Relaxed structures: CaSnO3/YScO3 on Ba0.5Sr0.5TiO3(001)

Each layer is strained to the substrate's lattice, and an alloy is one ordered cell. In a superlattice, the layers' middles were held while the interfaces relaxed.

Bulk YScO3, strained in its (001) plane, started from a⁻a⁻c⁺ tilts (YScO3), relaxed in r2SCAN:
{"group": "Pnma", "cell": {"a": 5.586, "b": 7.891, "c": 5.586}, "sites": [["O", "4c", 0.056, 0.25, 0.1287], ["O", "8d", 0.1939, 0.0671, 0.6946], ["Sc", "4a", 0, 0, 0], ["Y", "4c", 0.0558, 0.75, 0.4843]]}

Bulk YScO3, strained in its (001) plane, started from a⁻a⁻c⁻ tilts (YScO3), relaxed in r2SCAN:
{"group": "C2/c", "cell": {"a": 9.799, "b": 5.586, "c": 5.586, "beta": 124.74}, "sites": [["O", "4e", 0, 0.386, 0.75], ["O", "8f", 0.1727, 0.0002, 0.6726], ["Sc", "4c", 0.25, 0.25, 0], ["Y", "4e", 0, 0.2167, 0.25]]}

A superlattice of the two layers (11 Ca, 72 O, 13 Sc, 11 Sn and 13 Y atoms), relaxed in r2SCAN:
120
Lattice="5.586 0 0 0 5.586 0 0 0 47.3944" pbc="T T T"
Sc 2.839 2.763 0.025
Sn 5.551 5.547 0.007
O 3.813 0.958 0.342
O 4.599 3.773 0.341
O 0.571 0.209 1.968
Ca 5.568 2.53 2.009
O 2.251 3.001 1.993
Ca 2.841 5.307 2.012
O 3.914 1.125 3.53
O 4.482 3.921 3.53
Sn 2.794 2.798 3.95
Sn 0.001 0.004 3.96
O 1.111 1.673 4.381
O 1.681 4.474 4.389
Ca 2.73 0.275 5.934
O 3.364 2.59 5.93
Ca 0.064 3.066 5.931
O 5.012 5.381 5.937
O 1.113 1.671 7.484
O 1.68 4.464 7.484
Sn 0 0 7.909
Sn 2.793 2.793 7.909
O 3.906 1.122 8.334
O 4.473 3.915 8.334
O 0.571 0.206 9.886
Ca 5.523 2.523 9.886
O 2.222 2.999 9.886
Ca 2.856 5.316 9.886
O 3.906 1.122 11.438
O 4.473 3.915 11.438
Sn 0 0 11.863
Sn 2.793 2.793 11.863
O 1.113 1.671 12.289
O 1.68 4.464 12.289
Ca 2.73 0.27 13.841
O 3.364 2.587 13.841
Ca 0.063 3.063 13.841
O 5.015 5.38 13.841
O 1.111 1.674 15.402
O 1.683 4.465 15.396
Sn 2.792 2.793 15.819
Sn 0.003 5.583 15.819
O 3.91 1.124 16.238
O 4.473 3.914 16.229
O 0.586 0.206 17.801
Ca 5.523 2.51 17.763
O 2.212 3.007 17.806
Ca 2.865 5.317 17.784
O 3.915 1.118 19.311
O 4.494 3.91 19.279
Sn 2.827 2.804 19.771
Sn 5.576 5.575 19.776
O 1.174 1.622 20.264
O 1.726 4.496 20.256
O 3.405 2.533 21.708
O 4.923 5.354 21.708
Y 2.717 0.338 21.832
Ca 0.075 3.054 21.822
O 1.159 1.661 23.235
O 1.793 4.555 23.28
Sc 2.783 2.806 23.739
Sc 0.048 5.575 23.737
O 3.909 1.088 24.183
O 4.515 3.884 24.251
O 0.722 0.309 25.704
Y 5.503 2.482 25.691
O 2.081 3.108 25.7
Y 2.892 5.282 25.651
O 3.892 1.093 27.101
O 4.504 3.877 27.137
Sc 0 0 27.666
Sc 2.8 2.798 27.667
O 1.098 1.703 28.201
O 1.697 4.492 28.211
Y 2.699 0.311 29.64
O 3.517 2.477 29.639
Y 0.093 3.107 29.634
O 4.862 5.275 29.64
O 1.087 1.71 31.084
O 1.706 4.503 31.084
Sc 0 0 31.613
Sc 2.793 2.793 31.613
O 3.88 1.083 32.142
O 4.499 3.876 32.142
O 0.719 0.313 33.586
Y 5.498 2.482 33.586
O 2.074 3.106 33.586
Y 2.881 5.275 33.586
O 3.88 1.083 35.029
O 4.499 3.876 35.029
Sc 0 0 35.558
Sc 2.793 2.793 35.558
O 1.087 1.71 36.088
O 1.706 4.503 36.088
Y 2.705 0.311 37.531
O 3.512 2.48 37.531
Y 0.088 3.104 37.531
O 4.867 5.273 37.531
O 1.087 1.708 38.973
O 1.702 4.499 38.971
Sc 0.001 0 39.5
Sc 2.79 2.792 39.503
O 3.884 1.086 40.036
O 4.492 3.881 40.042
O 0.728 0.311 41.472
Y 5.49 2.477 41.477
O 2.068 3.102 41.474
Y 2.891 5.269 41.48
O 3.895 1.081 42.915
O 4.503 3.87 42.931
Sc 2.783 2.785 43.445
Sc 0.023 5.574 43.426
O 1.085 1.7 43.985
O 1.724 4.507 43.965
Y 2.701 0.308 45.439
O 3.481 2.477 45.406
Y 0.063 3.069 45.442
O 4.894 5.279 45.416
O 1.635 4.424 46.847
O 1.104 1.597 46.858
